Relaxed structures: Pbcn MgTe2O5(001) on Pm-3m BaSnO3(110)

1 cell of MgTe2O5(001) on 3 of BaSnO3(110), with [100] along [1-11]; the film is strained by −1.0% and −4.6% in the plane and +2.9% along its normal. The learned potential PET-MAD placed the film on the substrate, for up to three pairs of terminations. DFT then relaxed up to 6 Å on each side of the interface, with the rest of the substrate held and the rest of the film rigid, and the same atoms of each slab alone.

The interface (21 Ba, 14 Mg, 133 O, 21 Sn and 28 Te atoms), relaxed in r2SCAN+rVV10:
217
Lattice="4.1233 5.8312 0 -8.2465 5.8312 0 0 0 56" pbc="T T F"
O -6.184 4.471 6.682
O -2.061 4.47 6.682
O 2.063 4.471 6.682
Ba -4.122 5.684 7.69
Ba 0.001 5.684 7.69
Ba -4.122 11.515 7.69
O 0.001 2.621 7.834
O -4.122 8.452 7.834
O 0.001 8.452 7.834
Sn -2.06 2.974 7.931
Sn 2.063 2.974 7.931
Sn -2.06 8.805 7.931
O -6.185 7.136 9.129
O -2.061 7.136 9.129
O 2.062 7.136 9.129
O -2.065 4.23 9.502
O 2.058 4.23 9.502
O -2.065 10.061 9.502
O -0.001 0.017 10.761
Ba -0.002 2.889 10.812
Sn -6.185 5.826 10.765
O -4.124 5.848 10.761
Sn -2.062 5.826 10.765
O -0.001 5.848 10.761
Sn 2.061 5.826 10.765
Ba -4.126 8.72 10.812
Ba -0.003 8.72 10.812
O -2.062 1.458 12.234
O -6.185 4.373 12.234
O -2.062 4.373 12.234
O 2.062 4.373 12.234
O -6.185 7.289 12.234
O -2.062 7.289 12.234
Ba 0 0 13.692
O -4.123 2.916 13.692
Sn -2.062 2.916 13.692
O 0 2.916 13.692
Sn 2.062 2.916 13.692
Ba -4.123 5.831 13.692
Ba 0 5.831 13.692
O -4.123 8.747 13.692
Sn -2.062 8.747 13.692
O -2.062 1.458 15.15
O -6.185 4.373 15.15
O -2.062 4.373 15.15
O 2.062 4.373 15.15
O -6.185 7.289 15.15
O -2.062 7.289 15.15
O 0 0 16.607
Ba -4.123 2.916 16.607
Ba 0 2.916 16.607
Sn -6.185 5.831 16.607
O -4.123 5.831 16.607
Sn -2.062 5.831 16.607
O 0 5.831 16.607
Sn 2.062 5.831 16.607
Ba -4.123 8.747 16.607
O -2.062 1.458 18.065
O -6.185 4.373 18.065
O -2.062 4.373 18.065
O 2.062 4.373 18.065
O -6.185 7.289 18.065
O -2.062 7.289 18.065
Ba 0 0 19.523
O -4.123 2.916 19.523
Sn -2.062 2.916 19.523
O 0 2.916 19.523
Sn 2.062 2.916 19.523
Ba -4.123 5.831 19.523
Ba 0 5.831 19.523
O -4.123 8.747 19.523
Sn -2.062 8.747 19.523
O -2.062 1.458 20.981
O -6.185 4.373 20.981
O -2.062 4.373 20.981
O 2.062 4.373 20.981
O -6.185 7.289 20.981
O -2.062 7.289 20.981
O 0.005 0.021 22.342
Ba -4.105 2.914 22.404
Ba -0.021 2.882 22.384
O -4.12 5.808 22.362
Sn -2.088 5.838 22.442
Ba -4.13 8.749 22.366
Sn -6.196 5.822 22.454
Sn 2.091 5.838 22.466
O -0.017 5.862 22.468
O -2.014 10.069 23.725
O -2.054 4.326 23.788
O 1.991 4.302 23.802
O -5.929 7.193 23.944
O 1.941 7.265 23.949
O -2.185 7.169 24.129
O 0.025 2.613 25.239
Sn -6.202 8.715 25.184
Sn -2.016 2.961 25.269
Ba -0.01 5.808 25.325
Sn -2.144 8.849 25.269
O -0.015 8.556 25.388
Ba -4.175 5.623 25.647
O -4.207 8.543 25.722
O -1.888 4.38 26.618
O 1.784 4.131 26.736
O -2.078 10.136 26.729
Ba -4.246 10.749 27.818
Te 0.56 3.689 28.306
O -4.292 6.666 28.45
Te -2.631 7.493 28.383
O 0.746 5.506 28.629
O 2.111 3.098 29.263
O -2.929 9.002 29.478
O 0.502 0.809 29.721
O -1.668 6.583 29.679
Mg -5.727 6.838 29.814
Mg 0.392 6.784 30.074
O -0.638 3.365 30.167
O -4.034 2.918 30.304
O -5.527 5.199 31.022
O 2.139 6.784 31.027
Te -0.308 1.76 31.156
Te -1.395 9.192 31.285
Te -1.961 5.068 31.417
Te -5.098 9.552 31.394
O -5.217 7.699 31.54
O -0.342 5.931 31.756
O 1.672 4.074 32.455
O -2.91 6.214 32.601
O -1.701 3.695 32.89
Mg -4.966 6.106 32.857
Mg 1.293 6.055 32.92
O -3.798 9.656 32.877
O -4.548 4 33.118
O 3.223 6.362 33.416
O -6.536 5.886 34.123
O 0.839 7.615 34.134
Te -3.092 3.602 34.309
Te -2.552 7.583 34.415
Te -4.09 10.95 34.399
Te 0.576 3.265 34.505
O 0.704 5.096 34.689
O -4.246 6.859 34.668
O -1.597 6.433 35.541
O -6.145 8.701 35.516
Mg -5.788 6.676 35.937
Mg 0.394 6.675 35.936
O -2.837 8.945 35.873
O -0.783 3.102 35.987
O -7.779 6.432 36.335
O 0.042 8.696 36.363
O -5.471 5.099 37.182
O 1.939 6.85 37.203
Te -1.49 9.101 37.362
Te -0.494 1.752 37.453
Te -2.029 5.118 37.474
Te -5.157 9.433 37.565
O -0.337 5.846 37.724
O -5.29 7.603 37.745
O 1.559 4.006 38.568
O -2.985 6.268 38.6
O -1.74 3.762 38.936
Mg -4.978 6.025 38.993
Mg 1.206 6.026 38.994
O -3.8 9.595 39.048
O -4.625 4.003 39.42
O 3.202 6.27 39.385
O 0.896 7.602 40.242
O -6.52 5.848 40.263
Te -3.092 3.602 40.421
Te -2.552 7.583 40.526
Te -4.09 10.95 40.511
Te 0.576 3.265 40.616
O 0.704 5.096 40.8
O -4.246 6.859 40.779
O -6.145 8.701 41.627
O -1.597 6.433 41.652
Mg -5.788 6.676 42.048
Mg 0.394 6.675 42.047
O -2.837 8.945 41.985
O -0.783 3.102 42.098
O -7.779 6.432 42.447
O 0.042 8.696 42.474
O -5.471 5.099 43.294
O 1.939 6.85 43.315
Te -1.49 9.101 43.474
Te -0.494 1.752 43.564
Te -2.029 5.118 43.585
Te -5.157 9.433 43.676
O -0.337 5.846 43.835
O -5.29 7.603 43.856
O -2.915 6.305 44.745
O 1.61 3.999 44.754
O -1.776 3.745 45.029
Mg -4.964 6.045 45.106
Mg 1.207 6.029 45.101
O -3.82 9.576 45.177
O -4.571 4.069 45.506
O 3.212 6.257 45.474
O -6.594 5.918 46.343
O 0.848 7.627 46.325
Te -3.083 3.64 46.56
Te -4.121 10.92 46.635
Te -2.503 7.553 46.691
Te 0.603 3.246 46.752
O 0.662 5.096 46.881
O -4.222 6.875 46.877
O -6.199 8.713 47.849
O -1.679 6.4 47.889
Mg 0.287 6.67 48.021
Mg -5.829 6.763 48.021
O -2.838 9.069 48.124
O -0.853 3.127 48.259
O -0.07 8.7 48.538
O 0.403 0.638 48.606
O -5.314 5.366 49.308
O 1.778 6.638 49.303
Te -1.518 9.402 49.493
Te -0.776 1.719 49.572

The strained slab of Pbcn MgTe2O5(001) alone (14 Mg, 70 O and 28 Te atoms), relaxed in r2SCAN+rVV10:
112
Lattice="4.1233 5.8312 0 -8.2465 5.8312 0 0 0 34.56" pbc="T T F"
Te -2.925 7.775 6.702
Te 0.484 3.832 6.759
O 1.001 5.531 7.162
O -4.327 6.716 7.191
O -1.561 6.746 7.406
O 1.937 2.941 7.48
O -2.954 9.135 8.066
O -0.786 3.461 8.162
Mg -5.981 6.88 8.242
Mg 0.313 7.031 8.23
O 0.299 0.773 8.465
O -4.191 3.15 8.484
O -5.626 5.323 9.425
O 1.893 7.165 9.425
Te -0.506 1.974 9.6
Te -2.146 5.356 9.621
Te -1.525 9.313 9.551
Te -5.239 9.727 9.696
O -0.524 6.221 9.916
O -5.48 7.9 9.941
O 1.539 4.357 10.751
O -3.082 6.502 10.772
O -1.889 4.01 11.038
Mg -5.089 6.298 11.17
Mg 1.123 6.329 11.162
O -3.931 9.888 11.175
O -0.97 0.772 11.604
O -4.701 4.279 11.608
O -6.648 6.165 12.427
O 0.769 7.875 12.413
Te -3.185 3.873 12.593
Te -2.646 7.855 12.699
Te -4.183 11.222 12.683
Te 0.482 3.537 12.788
O 0.61 5.368 12.972
O -4.34 7.13 12.952
O 2.008 3.142 13.799
O -1.691 6.704 13.825
Mg -5.882 6.948 14.22
Mg 0.3 6.946 14.22
O -2.931 9.217 14.157
O -0.877 3.374 14.271
O 0.374 0.873 14.619
O -4.175 3.136 14.646
O -5.565 5.371 15.466
O 1.845 7.121 15.487
Te -1.583 9.373 15.646
Te -0.588 2.024 15.737
Te -2.123 5.39 15.758
Te -5.251 9.705 15.849
O -0.43 6.117 16.008
O -5.384 7.875 16.028
O 1.466 4.277 16.852
O -3.079 6.54 16.884
O -1.834 4.034 17.22
Mg -5.072 6.297 17.277
Mg 1.112 6.298 17.277
O -3.894 9.867 17.332
O -4.718 4.274 17.704
O 3.109 6.541 17.669
O -6.614 6.12 18.546
O 0.802 7.873 18.525
Te -3.185 3.873 18.704
Te -2.646 7.855 18.81
Te -4.183 11.222 18.794
Te 0.482 3.537 18.9
O 0.61 5.368 19.084
O -4.34 7.13 19.063
O 2.008 3.142 19.911
O -1.691 6.704 19.936
Mg -5.882 6.948 20.332
Mg 0.3 6.946 20.331
O -2.931 9.217 20.268
O -0.877 3.374 20.382
O 0.374 0.873 20.73
O -4.175 3.136 20.758
O -5.565 5.371 21.577
O 1.845 7.121 21.599
Te -0.588 2.024 21.848
Te -1.583 9.373 21.758
Te -2.123 5.39 21.869
Te -5.251 9.705 21.96
O -0.43 6.117 22.119
O -5.384 7.875 22.139
O 1.516 4.271 23.037
O -3.009 6.576 23.029
O -1.869 4.017 23.313
Mg -5.058 6.317 23.39
Mg 1.113 6.3 23.384
O -3.914 9.848 23.461
O -4.665 4.341 23.789
O 3.118 6.529 23.758
O -6.688 6.19 24.627
O 0.754 7.899 24.609
Te -3.177 3.911 24.844
Te -4.215 11.192 24.919
Te 0.509 3.517 25.036
Te -2.597 7.824 24.975
O 0.568 5.368 25.165
O -4.316 7.146 25.161
O 1.954 3.154 26.132
O -1.773 6.672 26.172
Mg 0.194 6.942 26.305
Mg -5.923 7.035 26.305
O -2.932 9.34 26.408
O -0.947 3.399 26.542
O -4.287 3.141 26.822
O 0.309 0.909 26.89
O -5.408 5.638 27.591
O 1.684 6.91 27.587
Te -1.612 9.674 27.776
Te -0.87 1.991 27.856
